Relaxed structures: C2/m CuAl(10-1) on P63/mmc Ti2AlC(0001)

2 cells of CuAl(10-1) on 10 of Ti2AlC(0001), with [010] along [5-4-10]; the film is strained by +4.0% and −2.5% in the plane and −0.3% along its normal. The learned potential PET-MAD placed the film on the substrate, for up to three pairs of terminations. DFT then relaxed up to 6 Å on each side of the interface, with the rest of the substrate held and the rest of the film rigid, and the same atoms of each slab alone.

The interface (60 Al, 20 C, 40 Cu and 40 Ti atoms), relaxed in r2SCAN+rVV10:
160
Lattice="-1.526 7.9293 0 -9.156 -5.2862 0 0 0 40.32" pbc="T T F"
Al -9.15 -3.526 7.37
Al -7.624 -0.883 7.37
Al -4.572 -0.883 7.37
Al -9.15 1.76 7.37
Al -6.098 1.76 7.37
Al -3.046 1.76 7.37
Al -7.624 4.403 7.37
Al -4.572 4.403 7.37
Al -1.52 4.403 7.37
Al -3.046 7.046 7.37
Ti -9.155 -1.763 9.603
Ti -6.103 -1.762 9.603
Ti -7.629 0.881 9.603
Ti -4.577 0.881 9.603
Ti -1.525 0.881 9.603
Ti -9.155 3.524 9.603
Ti -6.103 3.524 9.603
Ti -3.051 3.524 9.603
Ti -4.577 6.167 9.603
Ti -1.525 6.167 9.603
C -7.629 -2.644 10.766
C -9.155 -0.001 10.766
C -6.103 -0.001 10.766
C -3.051 -0.001 10.766
C -10.681 2.642 10.766
C -7.629 2.642 10.766
C -4.577 2.642 10.766
C -1.525 2.642 10.766
C -6.103 5.285 10.766
C -3.051 5.285 10.766
Ti -9.155 -3.525 11.912
Ti -7.629 -0.882 11.912
Ti -4.577 -0.881 11.912
Ti -9.155 1.762 11.912
Ti -6.103 1.762 11.912
Ti -3.051 1.762 11.912
Ti -7.629 4.405 11.912
Ti -4.577 4.405 11.912
Ti -1.525 4.405 11.912
Ti -3.051 7.048 11.912
Al -7.63 -4.405 14.161
Al -9.156 -1.762 14.161
Al -6.104 -1.762 14.161
Al -3.052 -1.762 14.161
Al -7.63 0.881 14.161
Al -4.578 0.881 14.161
Al -1.526 0.881 14.161
Al -6.104 3.524 14.161
Al -3.052 3.524 14.161
Al -1.526 6.167 14.161
Ti -6.125 -3.518 16.401
Ti -4.594 -0.877 16.415
Ti -1.523 -0.874 16.444
Ti -9.187 1.747 16.43
Ti -6.113 1.752 16.394
Ti -4.547 4.399 16.409
Ti -9.184 -3.523 16.474
Ti -7.639 -0.889 16.455
Ti -3.026 1.781 16.463
Ti -1.519 4.387 16.476
C -7.653 2.635 17.51
C -4.553 2.658 17.549
C -6.106 5.275 17.519
C -7.629 -2.648 17.606
C -9.155 -0.009 17.606
C -6.13 -0.018 17.561
C -3.07 0.015 17.565
C -0.027 0.01 17.591
C -3.026 5.28 17.59
C -1.533 2.635 17.687
Ti -6.116 3.495 18.604
Ti -4.576 6.15 18.638
Ti -7.643 0.925 18.724
Ti -4.644 0.913 18.657
Ti -9.147 3.513 18.694
Ti -9.129 -1.779 18.771
Ti -6.071 -1.812 18.767
Ti -1.589 0.85 18.837
Ti -1.513 6.207 18.756
Ti -3.039 3.568 18.852
Al -4.072 -0.488 20.712
Cu -7.608 3.706 20.737
Al -5.011 4.463 20.738
Cu -6.993 -0.423 20.758
Cu -3.065 6.291 20.922
Al -9.022 -4.954 21.003
Al -9.896 -0.506 21.02
Al -6.101 1.81 21.124
Cu -3.691 1.999 21.088
Cu -8.059 -2.619 21.274
Cu -8.63 1.52 21.362
Cu -1.346 2.428 21.404
Al -5.751 -2.172 21.905
Al -2.199 0.311 22.473
Al -3.045 4.19 22.451
Cu -3.376 -1.878 22.569
Cu -5.046 0.049 22.851
Cu -5.97 3.819 22.87
Al -7.615 -0.218 23.042
Al -8.47 3.514 23.023
Al -9.117 -2.66 23.602
Al -9.878 1.272 23.597
Cu -2.601 2.258 23.919
Cu -3.104 6.252 24.065
Al -5.28 1.956 24.311
Al -4.601 -2.05 24.61
Cu -3.53 0.114 24.902
Cu -4.308 4.12 24.873
Al -1.138 0.479 25.035
Al -1.871 4.353 24.994
Cu -6.137 -0.191 25.104
Cu -6.914 3.692 25.128
Cu -7.934 -4.548 25.223
Cu -8.666 -0.609 25.179
Al -6.988 -2.394 25.856
Al -7.751 1.57 25.856
Cu -9.645 -2.733 26.18
Cu -10.408 1.231 26.18
Al -3.087 2.196 26.398
Al -3.85 6.16 26.398
Al -4.616 -0.033 27.132
Al -5.379 3.932 27.132
Cu -7.218 -0.388 27.347
Cu -7.981 3.577 27.347
Al -9.115 -4.691 27.672
Al -9.878 -0.726 27.672
Cu -8.147 -2.53 28.267
Cu -8.91 1.435 28.267
Cu -1.58 2.395 28.404
Cu -2.342 6.36 28.404
Al -5.769 -2.229 28.514
Al -6.532 1.736 28.514
Cu -3.39 -1.917 28.578
Cu -4.153 2.047 28.578
Al -2.394 0.242 29.233
Al -3.157 4.207 29.233
Cu -5.047 -0.1 29.554
Cu -5.81 3.865 29.554
Al -7.736 -0.458 29.755
Al -8.499 3.506 29.755
Al -9.291 -2.755 30.429
Al -10.054 1.21 30.429
Cu -2.647 2.238 30.662
Cu -3.41 6.203 30.662
Al -4.513 -2.068 31.158
Al -5.276 1.896 31.158
Cu -6.22 -0.263 31.74
Cu -6.983 3.701 31.74
Cu -3.625 0.088 31.759
Cu -4.388 4.053 31.759
Cu -8.004 -4.595 31.935
Cu -8.767 -0.63 31.935
Al -1.248 0.374 32.042
Al -2.011 4.338 32.042
Al -7.108 -2.421 32.282
Al -7.871 1.543 32.282
Cu -0.536 2.525 32.82
Cu -1.299 6.489 32.82
Al -3.102 2.147 33.083
Al -3.865 6.112 33.083

The strained slab of C2/m CuAl(10-1) alone (40 Al and 40 Cu atoms), relaxed in r2SCAN+rVV10:
80
Lattice="-1.526 7.9293 0 -9.156 -5.2862 0 0 0 25.92" pbc="T T F"
Al -4.604 0.047 6.59
Al -5.367 4.009 6.591
Cu -7.183 -0.345 6.858
Cu -7.945 3.618 6.858
Al -8.973 -4.643 7.355
Al -9.736 -0.678 7.354
Al -5.687 -2.156 7.585
Al -6.451 1.809 7.593
Cu -8.098 -2.472 7.763
Cu -8.861 1.492 7.762
Cu -3.325 -1.866 7.946
Cu -4.086 2.099 7.941
Cu -1.483 2.45 7.946
Cu -2.246 6.415 7.947
Al -2.441 0.291 8.526
Al -3.204 4.256 8.527
Cu -5.065 -0.066 9.025
Cu -5.827 3.898 9.026
Al -7.599 -0.344 9.255
Al -8.361 3.622 9.254
Al -9.107 -2.645 9.953
Al -9.87 1.319 9.953
Cu -2.666 2.283 10.149
Cu -3.427 6.247 10.149
Al -4.536 -2.03 10.424
Al -5.298 1.935 10.426
Cu -3.569 0.125 11.14
Cu -4.332 4.09 11.14
Al -1.175 0.448 11.176
Al -1.938 4.412 11.176
Cu -6.126 -0.215 11.298
Cu -6.889 3.751 11.298
Cu -7.946 -4.535 11.434
Cu -8.709 -0.57 11.434
Al -7.005 -2.377 12.054
Al -7.768 1.588 12.054
Cu -0.506 2.57 12.379
Cu -1.269 6.535 12.379
Al -3.104 2.213 12.597
Al -3.867 6.178 12.597
Al -4.633 -0.016 13.331
Al -5.396 3.949 13.331
Cu -7.234 -0.371 13.546
Cu -7.997 3.594 13.546
Al -9.132 -4.673 13.87
Al -9.895 -0.709 13.87
Cu -8.164 -2.512 14.466
Cu -8.927 1.452 14.466
Cu -1.596 2.413 14.602
Cu -2.359 6.377 14.602
Al -5.786 -2.212 14.712
Al -6.549 1.753 14.712
Cu -3.407 -1.9 14.776
Cu -4.17 2.065 14.776
Al -2.411 0.26 15.431
Al -3.174 4.224 15.431
Cu -5.064 -0.083 15.752
Cu -5.827 3.882 15.752
Al -7.753 -0.441 15.953
Al -8.516 3.524 15.953
Al -9.307 -2.737 16.627
Al -10.07 1.227 16.627
Cu -2.664 2.256 16.86
Cu -3.427 6.22 16.86
Al -4.53 -2.051 17.356
Al -5.293 1.913 17.356
Cu -6.237 -0.246 17.938
Cu -7 3.719 17.938
Cu -3.641 0.105 17.957
Cu -4.404 4.07 17.957
Cu -8.02 -4.578 18.133
Cu -8.783 -0.613 18.133
Al -1.265 0.391 18.24
Al -2.028 4.356 18.24
Al -7.125 -2.404 18.48
Al -7.888 1.561 18.48
Cu -0.553 2.542 19.018
Cu -1.316 6.507 19.018
Al -3.119 2.164 19.281
Al -3.882 6.129 19.281

The interface (60 Al, 20 C, 40 Cu and 40 Ti atoms), relaxed in r2SCAN+rVV10:
160
Lattice="-1.526 7.9293 0 -9.156 -5.2862 0 0 0 40.32" pbc="T T F"
Al -9.15 -3.526 7.279
Al -7.624 -0.883 7.279
Al -4.572 -0.883 7.279
Al -9.15 1.76 7.279
Al -6.098 1.76 7.279
Al -3.046 1.76 7.279
Al -7.624 4.403 7.279
Al -4.572 4.403 7.279
Al -1.52 4.403 7.279
Al -3.046 7.046 7.279
Ti -9.155 -1.763 9.511
Ti -6.103 -1.762 9.511
Ti -7.629 0.881 9.511
Ti -4.577 0.881 9.511
Ti -1.525 0.881 9.511
Ti -9.155 3.524 9.511
Ti -6.103 3.524 9.511
Ti -3.051 3.524 9.511
Ti -4.577 6.167 9.511
Ti -1.525 6.167 9.511
C -7.629 -2.644 10.675
C -9.155 -0.001 10.675
C -6.103 -0.001 10.675
C -3.051 -0.001 10.675
C -10.681 2.642 10.675
C -7.629 2.642 10.675
C -4.577 2.642 10.675
C -1.525 2.642 10.675
C -6.103 5.285 10.675
C -3.051 5.285 10.675
Ti -9.155 -3.525 11.821
Ti -7.629 -0.882 11.821
Ti -4.577 -0.881 11.821
Ti -9.155 1.762 11.821
Ti -6.103 1.762 11.821
Ti -3.051 1.762 11.821
Ti -7.629 4.405 11.821
Ti -4.577 4.405 11.821
Ti -1.525 4.405 11.821
Ti -3.051 7.048 11.821
Al -7.63 -4.405 14.07
Al -9.156 -1.762 14.07
Al -6.104 -1.762 14.07
Al -3.052 -1.762 14.07
Al -7.63 0.881 14.07
Al -4.578 0.881 14.07
Al -1.526 0.881 14.07
Al -6.104 3.524 14.07
Al -3.052 3.524 14.07
Al -1.526 6.167 14.07
Ti -6.135 -3.54 16.339
Ti -4.568 -0.887 16.271
Ti -6.148 1.761 16.289
Ti -3.013 1.758 16.314
Ti -4.559 4.41 16.304
Ti -9.152 -3.546 16.422
Ti -7.686 -0.895 16.352
Ti -9.194 1.751 16.407
Ti -1.536 4.389 16.41
Ti -3.021 7.044 16.373
C -6.132 0.011 17.38
C -3.031 0.002 17.437
C -4.582 2.627 17.393
C -6.091 5.27 17.405
C -7.634 -2.643 17.539
C -7.654 2.627 17.497
C -3.066 5.276 17.523
C -9.209 -0.027 17.602
C -10.674 2.634 17.611
C -1.528 2.632 17.561
Ti -6.04 -1.713 18.517
Ti -4.588 0.875 18.481
Ti -3.09 -1.722 18.585
Ti -7.661 0.849 18.638
Ti -6.071 3.477 18.55
Ti -3.132 3.471 18.628
Ti -9.152 -1.789 18.736
Ti -1.551 0.866 18.706
Ti -9.086 3.55 18.76
Ti -1.598 6.168 18.757
Cu -5.975 0.632 20.479
Cu -6.869 4.71 20.484
Al -3.3 0.973 20.844
Al -4.164 4.887 20.825
Al -6.946 -1.464 20.923
Al -7.47 2.478 20.929
Cu -4.354 -1.149 21.045
Cu -1.645 -0.861 20.99
Cu -9.806 2.128 21.011
Cu -4.979 2.723 21.048
Cu -2.305 3.149 21.091
Cu -9.128 -1.742 21.515
Al -0.651 1.296 21.612
Al -1.533 5.336 21.848
Cu -7.328 -3.63 22.162
Cu -8.029 0.406 22.185
Al -5.469 0.574 22.723
Al -6.278 4.502 22.701
Al -3.154 -1.059 23.17
Al -3.901 2.921 23.206
Cu -2.057 7.292 23.346
Cu -1.384 3.285 23.486
Al -8.582 2.333 23.638
Al -7.793 -1.63 23.699
Cu -8.769 -3.792 24.38
Cu -9.514 0.174 24.372
Al -1.996 1.144 24.457
Al -2.758 5.164 24.482
Cu -6.264 -3.471 24.601
Cu -7.016 0.513 24.616
Cu -4.359 0.865 24.808
Cu -5.132 4.845 24.763
Al -5.38 -1.302 25.278
Al -6.12 2.67 25.275
Cu -2.679 -0.942 25.656
Cu -3.442 3.022 25.656
Al -0.844 3.38 25.874
Al -1.607 7.344 25.874
Al -7.708 -3.642 26.608
Al -8.471 0.322 26.608
Cu -5.869 0.677 26.823
Cu -6.632 4.642 26.823
Al -3.209 1.015 27.148
Al -3.972 4.98 27.148
Cu -4.183 -1.14 27.823
Cu -4.946 2.824 27.823
Al -6.551 -1.444 27.936
Cu -1.605 -0.789 27.896
Al -7.314 2.521 27.936
Cu -2.368 3.176 27.896
Cu -8.936 -1.757 28.078
Cu -9.699 2.208 28.078
Al -0.806 1.361 28.686
Al -1.569 5.326 28.686
Cu -7.192 -3.565 28.991
Cu -7.955 0.399 28.991
Al -5.356 0.74 29.269
Al -6.119 4.705 29.269
Al -3.054 -0.919 29.956
Al -3.817 3.046 29.956
Cu -1.302 3.327 30.18
Cu -2.065 7.292 30.18
Al -7.751 -1.585 30.569
Al -8.514 2.38 30.569
Cu -8.749 -3.757 30.951
Cu -9.512 0.208 30.951
Cu -6.085 -3.403 31.314
Cu -6.848 0.562 31.314
Cu -4.297 0.925 31.444
Cu -5.06 4.89 31.444
Al -1.894 1.261 31.576
Al -2.657 5.226 31.576
Al -5.212 -1.25 31.92
Al -5.975 2.714 31.92
Cu -2.584 -0.892 32.339
Cu -3.347 3.072 32.339
Al -0.747 3.509 32.666
Al -1.51 7.473 32.666
Al -7.733 -3.35 33.138
Al -8.496 0.614 33.138

The strained slab of C2/m CuAl(10-1) alone (40 Al and 40 Cu atoms), relaxed in r2SCAN+rVV10:
80
Lattice="-1.526 7.9293 0 -9.156 -5.2862 0 0 0 25.92" pbc="T T F"
Cu -5.85 0.601 6.506
Cu -6.617 4.566 6.508
Al -3.342 0.963 6.949
Al -4.106 4.928 6.949
Al -6.659 -1.549 7.213
Al -7.421 2.413 7.213
Cu -4.249 -1.212 7.311
Cu -5.012 2.752 7.311
Cu -1.725 -0.837 7.513
Cu -2.488 3.128 7.512
Cu -9.059 -1.795 7.746
Cu -9.822 2.17 7.747
Al -0.803 1.324 8.118
Al -1.566 5.288 8.118
Cu -7.317 -3.613 8.352
Cu -8.082 0.351 8.354
Al -5.571 0.618 8.842
Al -6.333 4.581 8.844
Al -3.264 -1.03 9.504
Al -4.026 2.934 9.504
Cu -1.391 3.285 9.746
Cu -2.154 7.25 9.746
Al -7.784 -1.638 9.931
Al -8.547 2.327 9.931
Cu -8.786 -3.798 10.628
Cu -9.549 0.167 10.628
Al -2.055 1.159 10.734
Al -2.818 5.124 10.734
Cu -6.275 -3.465 10.837
Cu -7.038 0.499 10.837
Cu -4.44 0.864 10.998
Cu -5.203 4.829 10.998
Al -5.4 -1.303 11.555
Al -6.163 2.662 11.555
Cu -2.721 -0.952 11.921
Cu -3.484 3.013 11.921
Al -0.886 3.37 12.139
Al -1.649 7.335 12.139
Al -7.75 -3.652 12.872
Al -8.513 0.313 12.872
Cu -5.912 0.668 13.087
Cu -6.675 4.633 13.087
Al -3.251 1.006 13.412
Al -4.014 4.97 13.412
Cu -4.226 -1.15 14.088
Cu -4.989 2.815 14.088
Al -6.593 -1.453 14.201
Cu -1.647 -0.798 14.16
Al -7.356 2.511 14.201
Cu -2.41 3.166 14.16
Cu -8.978 -1.766 14.342
Cu -9.741 2.199 14.342
Al -0.848 1.352 14.95
Al -1.611 5.316 14.95
Cu -7.234 -3.575 15.255
Cu -7.997 0.39 15.255
Al -5.398 0.731 15.534
Al -6.161 4.695 15.534
Al -3.096 -0.928 16.221
Al -3.859 3.036 16.221
Cu -1.344 3.318 16.445
Cu -2.107 7.283 16.445
Al -7.793 -1.594 16.834
Al -8.556 2.37 16.834
Cu -8.792 -3.766 17.215
Cu -9.555 0.198 17.215
Cu -6.127 -3.412 17.579
Cu -6.89 0.553 17.579
Cu -4.339 0.916 17.709
Cu -5.102 4.88 17.709
Al -1.936 1.252 17.841
Al -2.699 5.217 17.841
Al -5.254 -1.26 18.185
Al -6.017 2.705 18.185
Cu -2.626 -0.902 18.603
Cu -3.389 3.063 18.603
Al -0.789 3.499 18.931
Al -1.552 7.464 18.931
Al -7.775 -3.36 19.403
Al -8.538 0.605 19.403

The interface (60 Al, 20 C, 40 Cu and 40 Ti atoms), relaxed in r2SCAN+rVV10:
160
Lattice="-1.526 7.9293 0 -9.156 -5.2862 0 0 0 40.32" pbc="T T F"
Al -9.15 -3.526 7.247
Al -7.624 -0.883 7.247
Al -4.572 -0.883 7.247
Al -9.15 1.76 7.247
Al -6.098 1.76 7.247
Al -3.046 1.76 7.247
Al -7.624 4.403 7.247
Al -4.572 4.403 7.247
Al -1.52 4.403 7.247
Al -3.046 7.046 7.247
Ti -9.155 -1.763 9.48
Ti -6.103 -1.762 9.48
Ti -7.629 0.881 9.48
Ti -4.577 0.881 9.48
Ti -1.525 0.881 9.48
Ti -9.155 3.524 9.48
Ti -6.103 3.524 9.48
Ti -3.051 3.524 9.48
Ti -4.577 6.167 9.48
Ti -1.525 6.167 9.48
C -7.629 -2.644 10.643
C -9.155 -0.001 10.643
C -6.103 -0.001 10.643
C -3.051 -0.001 10.643
C -10.681 2.642 10.643
C -7.629 2.642 10.643
C -4.577 2.642 10.643
C -1.525 2.642 10.643
C -6.103 5.285 10.643
C -3.051 5.285 10.643
Ti -9.155 -3.525 11.789
Ti -7.629 -0.882 11.789
Ti -4.577 -0.881 11.789
Ti -9.155 1.762 11.789
Ti -6.103 1.762 11.789
Ti -3.051 1.762 11.789
Ti -7.629 4.405 11.789
Ti -4.577 4.405 11.789
Ti -1.525 4.405 11.789
Ti -3.051 7.048 11.789
Al -7.63 -4.405 14.038
Al -9.156 -1.762 14.038
Al -6.104 -1.762 14.038
Al -3.052 -1.762 14.038
Al -7.63 0.881 14.038
Al -4.578 0.881 14.038
Al -1.526 0.881 14.038
Al -6.104 3.524 14.038
Al -3.052 3.524 14.038
Al -1.526 6.167 14.038
Ti -9.162 -3.558 16.33
Ti -6.117 -3.508 16.288
Ti -7.642 -0.872 16.307
Ti -4.569 -0.876 16.314
Ti -6.114 1.747 16.288
Ti -3.045 1.724 16.316
Ti -9.198 1.768 16.331
Ti -4.556 4.394 16.286
Ti -1.535 4.397 16.319
Ti -3.029 7.041 16.35
C -7.635 -2.635 17.435
C -6.118 0.009 17.428
C -4.576 2.605 17.399
C -1.537 2.617 17.443
C -7.659 2.659 17.427
C -6.091 5.293 17.418
C -9.189 0.001 17.493
C -3.035 -0.019 17.497
C -3.031 5.247 17.484
C -1.533 7.923 17.546
Ti -9.178 -1.779 18.543
Ti -6.094 3.517 18.478
Ti -7.615 -4.356 18.64
Ti -6.103 -1.742 18.587
Ti -7.69 0.927 18.566
Ti -4.588 0.859 18.625
Ti -3.085 3.452 18.599
Ti -4.529 6.124 18.57
Ti -1.53 0.884 18.684
Ti -1.55 6.146 18.712
Al -6.334 0.168 20.621
Al -7.316 4.346 20.616
Cu -1.429 3.205 20.678
Al -5.04 2.685 20.78
Al -4.115 -1.189 20.867
Cu -1.468 -0.795 20.863
Al -8.08 -1.93 21.035
Al -9.155 2.043 20.992
Al -3.402 4.79 21.162
Al -2.803 1.258 21.301
Cu -0.296 1.255 21.703
Cu -1.083 5.296 21.851
Cu -7.846 0.282 22.363
Cu -5.698 4.648 22.421
Cu -7.127 -3.853 22.48
Cu -4.954 0.713 22.48
Al -6.06 -1.533 22.857
Al -6.826 2.45 22.892
Cu -4.075 2.909 23.13
Cu -3.277 -1.053 23.159
Al -1.589 3.187 23.232
Al -2.291 7.072 23.251
Al -8.726 -3.802 24.198
Al -9.38 0.149 24.186
Cu -7.321 4.466 24.438
Cu -6.596 0.482 24.454
Al -3.862 0.894 24.713
Al -4.619 4.831 24.689
Cu -4.869 -1.297 25.315
Cu -5.644 2.671 25.34
Al -7.322 -1.649 25.387
Cu -2.302 -0.941 25.446
Al -8.099 2.349 25.372
Cu -3.066 3.035 25.451
Cu -9.716 -1.92 25.552
Cu -10.48 2.035 25.566
Al -1.463 1.205 26.265
Al -2.226 5.169 26.265
Cu -7.961 -3.743 26.59
Cu -8.724 0.222 26.59
Al -6.126 0.579 26.808
Al -6.889 4.544 26.808
Al -3.834 -1.157 27.542
Al -4.598 2.808 27.542
Cu -1.996 3.163 27.757
Cu -2.759 7.127 27.757
Al -8.491 -1.785 28.082
Al -9.254 2.179 28.082
Cu -0.301 1.339 28.659
Cu -1.064 5.303 28.659
Cu -6.851 -3.589 28.828
Cu -7.614 0.376 28.828
Al -2.681 1.046 28.908
Al -3.444 5.01 28.908
Cu -5.085 0.725 29.028
Cu -5.848 4.689 29.028
Al -6.098 -1.441 29.699
Al -6.861 2.524 29.699
Cu -3.349 -1.081 29.888
Cu -4.112 2.884 29.888
Al -1.468 3.238 30.162
Al -2.231 7.202 30.162
Al -8.306 -3.704 30.806
Al -9.069 0.261 30.806
Cu -6.587 0.531 31.274
Cu -7.35 4.496 31.274
Al -3.957 0.881 31.515
Al -4.72 4.846 31.515
Cu -4.84 -1.282 31.893
Cu -5.603 2.682 31.893
Cu -2.271 -0.92 32.114
Cu -3.034 3.045 32.114
Cu -9.625 -1.863 32.344
Cu -10.388 2.102 32.344
Al -7.191 -1.527 32.479
Al -7.954 2.438 32.479
Al -1.39 1.246 32.616
Al -2.153 5.21 32.616
Cu -8.049 -3.681 33.168
Cu -8.812 0.284 33.168

The strained slab of C2/m CuAl(10-1) alone (40 Al and 40 Cu atoms), relaxed in r2SCAN+rVV10:
80
Lattice="-1.526 7.9293 0 -9.156 -5.2862 0 0 0 25.92" pbc="T T F"
Al -6.073 0.253 6.454
Al -7.166 2.775 6.636
Al -3.928 -1.216 6.936
Al -4.571 2.674 7.016
Cu -2.062 3.14 7.304
Cu -2.904 7.103 7.3
Al -9.556 2.162 7.567
Al -8.651 -1.77 7.764
Al -2.792 0.98 8.092
Al -3.596 4.939 8.051
Cu -0.403 1.333 8.236
Cu -1.188 5.289 8.233
Cu -7.001 -3.673 8.302
Cu -7.757 0.44 8.29
Cu -5.994 4.587 8.262
Cu -5.113 0.724 8.702
Al -6.081 -1.48 8.948
Al -6.788 2.508 9.273
Cu -3.467 -1.144 9.442
Cu -4.168 2.881 9.506
Al -1.647 3.148 9.706
Al -2.424 7.102 9.689
Al -8.489 -3.834 10.379
Al -9.267 0.181 10.375
Cu -7.388 4.499 10.601
Cu -6.667 0.464 10.662
Al -4.724 4.817 10.898
Al -3.92 0.854 10.97
Cu -4.923 -1.304 11.606
Cu -5.68 2.656 11.628
Al -7.321 -1.645 11.67
Cu -2.366 -0.97 11.745
Al -8.089 2.357 11.716
Cu -3.118 3.016 11.772
Cu -9.704 -1.924 11.883
Cu -10.478 2.04 11.871
Al -1.493 1.199 12.517
Al -2.256 5.164 12.517
Cu -7.991 -3.748 12.842
Cu -8.754 0.217 12.842
Al -6.156 0.574 13.06
Al -6.919 4.539 13.06
Al -3.864 -1.162 13.794
Al -4.627 2.802 13.794
Cu -2.026 3.158 14.009
Cu -2.789 7.122 14.009
Al -8.521 -1.791 14.334
Al -9.284 2.174 14.334
Cu -0.331 1.334 14.911
Cu -1.094 5.298 14.911
Cu -6.881 -3.594 15.08
Cu -7.644 0.371 15.08
Al -2.711 1.041 15.159
Al -3.474 5.005 15.159
Cu -5.115 0.72 15.28
Cu -5.878 4.684 15.28
Al -6.128 -1.446 15.951
Al -6.891 2.519 15.951
Cu -3.379 -1.086 16.14
Cu -4.142 2.878 16.14
Al -1.498 3.233 16.414
Al -2.261 7.197 16.414
Al -8.336 -3.709 17.058
Al -9.099 0.256 17.058
Cu -6.617 0.526 17.525
Cu -7.38 4.491 17.525
Al -3.987 0.876 17.767
Al -4.75 4.84 17.767
Cu -4.87 -1.287 18.145
Cu -5.633 2.677 18.145
Cu -2.301 -0.925 18.365
Cu -3.064 3.04 18.365
Cu -9.655 -1.868 18.596
Cu -10.418 2.097 18.596
Al -7.221 -1.532 18.731
Al -7.984 2.433 18.731
Al -1.42 1.241 18.867
Al -2.183 5.205 18.867
Cu -8.079 -3.686 19.419
Cu -8.842 0.279 19.419
